Relaxed crystal structures

LiMnP (P4/nmm), relaxed in r2SCAN+rVV10:
{"group": "P4/nmm", "origin": 2, "cell": {"a": 3.59, "c": 6.452}, "sites": [["Li", "2a", 0.75, 0.25, 0], ["Mn", "2c", 0.25, 0.25, 0.3654], ["P", "2c", 0.25, 0.25, 0.73]]}

MnCuP (P4/nmm), relaxed in HSE06+D3:
{"group": "P4/nmm", "origin": 2, "cell": {"a": 3.661, "c": 6.059}, "sites": [["Cu", "2a", 0.75, 0.25, 0], ["Mn", "2c", 0.25, 0.25, 0.3496], ["P", "2c", 0.25, 0.25, 0.7431]]}

MnTlP (P4/nmm), relaxed in r2SCAN+rVV10:
{"group": "P4/nmm", "origin": 2, "cell": {"a": 3.998, "c": 8.254}, "sites": [["Tl", "2c", 0.25, 0.25, 0.3461], ["Mn", "2a", 0.75, 0.25, 0], ["P", "2c", 0.25, 0.25, 0.836]]}
